Relaxed point defects in BaB5C2N2H3 (Cmc21)

Each is one defect in a periodic cell, named by the atoms that it adds and removes. Nearby atoms may have rearranged, and its site needn't be the most stable one. Unless it was free, the lattice is the bulk crystal's, which may come from another functional.

Be in place of one B atom (B29Ba6BeC12H18N12, charge -1), loosely relaxed in r2SCAN:
78
Lattice="7.8439 5.5535 0 7.8439 -5.5535 0 5.2293 0 -9.0386" pbc="T T T"
B 13.02 -3.667 -8.981
B 10.506 1.891 -8.993
B 15.683 1.931 -8.985
H 12.022 -3.237 -8.375
H 13.99 -3.2 -8.366
H 9.538 2.35 -8.374
H 11.506 2.337 -8.394
H 14.698 2.368 -8.375
H 16.669 2.38 -8.377
B 13.097 -0.058 -7.654
B 18.286 -0.063 -7.65
B 5.199 -0.122 -7.601
B 10.497 -0.112 -7.6
B 15.69 -0.071 -7.621
Be 7.848 0.069 -7.627
N 6.439 -0.184 -6.851
N 11.812 -0.157 -6.888
N 14.392 -0.122 -6.895
N 16.985 -0.137 -6.894
N 11.726 5.395 -6.888
N 9.257 -0.16 -6.845
Ba 13.068 -2.948 -5.886
Ba 7.85 -2.839 -5.904
Ba 10.446 2.612 -5.91
H 13.048 3.03 -5.554
H 7.833 3.061 -5.579
H 10.481 -2.494 -5.532
B 6.528 -0.163 -5.397
B 3.882 -0.144 -5.399
B 9.168 -0.146 -5.39
B 11.81 -0.133 -5.397
B 14.363 -0.119 -5.406
B 17.012 -0.119 -5.405
C 7.846 -0.089 -4.661
C 5.21 -0.283 -4.607
C 10.487 -0.251 -4.595
C 15.685 -0.249 -4.632
C 13.087 -0.057 -4.645
C 18.292 -0.048 -4.65
B 7.842 3.635 -4.481
B 13.048 3.606 -4.457
B 10.483 -1.921 -4.433
H 6.189 -2.402 -3.851
H 6.86 3.193 -3.866
H 8.832 3.187 -3.879
H 9.493 -2.363 -3.833
H 11.466 -2.372 -3.824
H 12.06 3.164 -3.849
B 2.61 0.048 -3.136
B 7.852 0.034 -3.147
B 13.08 0.05 -3.131
B 5.228 0.056 -3.104
B 10.475 0.094 -3.091
B 15.681 0.068 -3.114
N 9.131 -5.435 -2.396
N 3.932 0.117 -2.392
N 6.544 0.119 -2.379
N 9.159 0.148 -2.376
N 14.377 0.116 -2.373
N 11.776 0.164 -2.366
Ba 5.205 -2.612 -1.356
Ba 7.86 2.929 -1.374
Ba 10.451 -2.644 -1.305
H 5.265 2.476 -1.05
H 7.794 -3.08 -1.037
H 10.453 2.509 -1.043
B 6.569 0.1 -0.889
B 9.132 0.13 -0.888
B 11.792 0.133 -0.881
B 14.352 0.097 -0.881
B 1.33 0.195 -0.907
B 3.896 0.197 -0.903
C 2.613 0.353 -0.211
C 7.83 -5.334 -0.102
C 7.856 0.032 -0.136
C 13.064 0.03 -0.129
C 5.247 0.224 -0.104
C 10.461 0.266 -0.104

Be in place of one B atom (B29Ba6BeC12H18N12, charge +1), loosely relaxed in r2SCAN:
78
Lattice="7.8439 5.5535 0 7.8439 -5.5535 0 5.2293 0 -9.0386" pbc="T T T"
B 15.632 1.964 -8.957
B 10.482 1.87 -8.935
Be 6.44 1.075 -8.359
H 14.634 2.397 -8.367
H 9.51 2.326 -8.325
H 11.489 2.275 -8.346
H 16.612 2.418 -8.343
H 14.219 -3.104 -8.196
B 5.147 -0.211 -7.585
B 7.868 -0.079 -7.591
B 10.446 -0.114 -7.575
B 13.049 -0.087 -7.615
B 15.65 -0.052 -7.577
B 18.257 0.004 -7.609
N 6.509 -0.092 -6.869
N 14.343 -0.11 -6.852
N 16.955 -0.097 -6.85
N 9.139 -0.162 -6.845
N 11.742 -0.162 -6.848
N 11.711 5.416 -6.845
Ba 12.984 -2.864 -5.852
Ba 10.436 2.67 -5.855
Ba 7.802 -2.933 -5.835
H 7.783 3.083 -5.602
H 10.392 -2.461 -5.489
H 13.048 3.11 -5.546
B 3.862 -0.086 -5.358
B 9.103 -0.106 -5.354
B 11.757 -0.092 -5.357
B 14.323 -0.105 -5.365
B 16.979 -0.101 -5.361
B 6.526 -0.065 -5.35
C 5.196 -0.201 -4.584
C 10.428 -0.199 -4.575
C 15.65 -0.245 -4.592
C 7.812 -0.036 -4.615
C 13.04 -0.03 -4.608
C 18.266 -0.014 -4.61
B 7.793 3.63 -4.492
B 10.408 -1.875 -4.399
B 13.047 3.672 -4.443
H 6.805 3.187 -3.886
H 8.774 3.166 -3.892
H 6.188 -2.325 -3.838
H 9.429 -2.302 -3.768
H 11.408 -2.313 -3.805
H 12.062 3.23 -3.834
B 2.58 0.022 -3.095
B 7.814 0.026 -3.096
B 15.652 0.021 -3.065
B 5.2 0.067 -3.053
B 10.429 0.116 -3.055
B 13.047 0.059 -3.091
N 16.964 0.033 -2.343
N 3.886 0.104 -2.319
N 6.508 0.099 -2.33
N 9.116 0.126 -2.33
N 14.354 0.102 -2.327
N 11.739 0.172 -2.324
H 7.976 -2.84 -2.209
H 7.847 -2.736 -1.456
Ba 5.196 -2.664 -1.354
Ba 7.802 2.806 -1.448
Ba 10.568 -2.534 -1.304
H 5.246 2.437 -0.997
H 10.422 2.536 -1.021
B 1.284 -0.027 -0.878
B 6.53 0.031 -0.846
B 9.1 0.079 -0.841
B 14.347 0.075 -0.833
B 3.876 0.157 -0.844
B 11.759 0.195 -0.834
C 7.814 -0.088 -0.099
C 2.568 0.168 -0.069
C 5.201 0.186 -0.063
C 13.05 0.166 -0.082
C 10.422 0.281 -0.061
C 7.829 5.483 -0.072

Be in place of one B atom (B29Ba6BeC12H18N12, atomic moments summing to 0.7 μB), loosely relaxed in r2SCAN:
78
Lattice="7.8439 5.5535 0 7.8439 -5.5535 0 5.2293 0 -9.0386" pbc="T T T"
B 13.063 -3.629 -8.974
B 10.474 1.943 -8.992
B 15.686 1.952 -8.985
H 12.076 -3.188 -8.367
H 14.057 -3.192 -8.369
H 9.484 2.376 -8.383
H 11.462 2.395 -8.39
H 14.699 2.387 -8.377
H 16.674 2.393 -8.377
B 13.101 -0.042 -7.663
Be 7.841 -0.167 -7.637
B 5.182 -0.124 -7.6
B 10.511 -0.106 -7.612
B 15.689 -0.06 -7.622
B 18.281 -0.04 -7.649
N 6.434 -0.251 -6.879
N 9.259 -0.212 -6.885
N 11.816 -0.147 -6.897
N 14.392 -0.118 -6.897
N 16.984 -0.126 -6.89
N 11.72 5.411 -6.883
Ba 13.076 -2.953 -5.878
Ba 7.848 -2.906 -5.864
Ba 10.45 2.61 -5.895
H 13.05 3.039 -5.553
H 7.838 3.051 -5.58
H 10.485 -2.475 -5.538
B 6.528 -0.179 -5.416
B 9.163 -0.15 -5.42
B 3.881 -0.134 -5.395
B 11.81 -0.12 -5.408
B 14.365 -0.126 -5.407
B 17.01 -0.122 -5.401
C 7.846 -0.106 -4.684
C 13.087 -0.064 -4.651
C 5.212 -0.272 -4.614
C 15.686 -0.263 -4.624
C 10.482 -0.219 -4.617
C 18.289 -0.05 -4.639
B 7.844 3.618 -4.479
B 13.051 3.611 -4.456
B 10.485 -1.894 -4.446
H 6.195 -2.39 -3.85
H 6.859 3.176 -3.869
H 8.83 3.167 -3.876
H 9.495 -2.332 -3.841
H 11.469 -2.334 -3.83
H 12.065 3.17 -3.845
B 7.854 0.03 -3.167
B 2.611 0.02 -3.129
B 5.241 0.047 -3.108
B 13.075 0.043 -3.138
B 15.67 0.042 -3.104
B 10.471 0.118 -3.107
N 9.133 -5.464 -2.378
N 3.936 0.096 -2.383
N 6.551 0.127 -2.387
N 14.372 0.116 -2.37
N 9.157 0.158 -2.389
N 11.772 0.17 -2.374
Ba 5.235 -2.635 -1.369
Ba 10.455 -2.545 -1.357
Ba 7.841 2.904 -1.392
H 5.23 2.518 -1.053
H 7.841 -3.052 -1.034
H 10.459 2.532 -1.044
B 6.576 0.112 -0.898
B 9.136 0.141 -0.897
B 11.788 0.146 -0.886
B 14.345 0.106 -0.879
B 1.273 0.214 -0.902
B 3.954 0.22 -0.91
C 2.618 0.235 -0.274
C 7.816 -5.294 -0.093
C 7.86 0.041 -0.146
C 13.06 0.049 -0.131
C 5.262 0.279 -0.107
C 10.46 0.28 -0.108
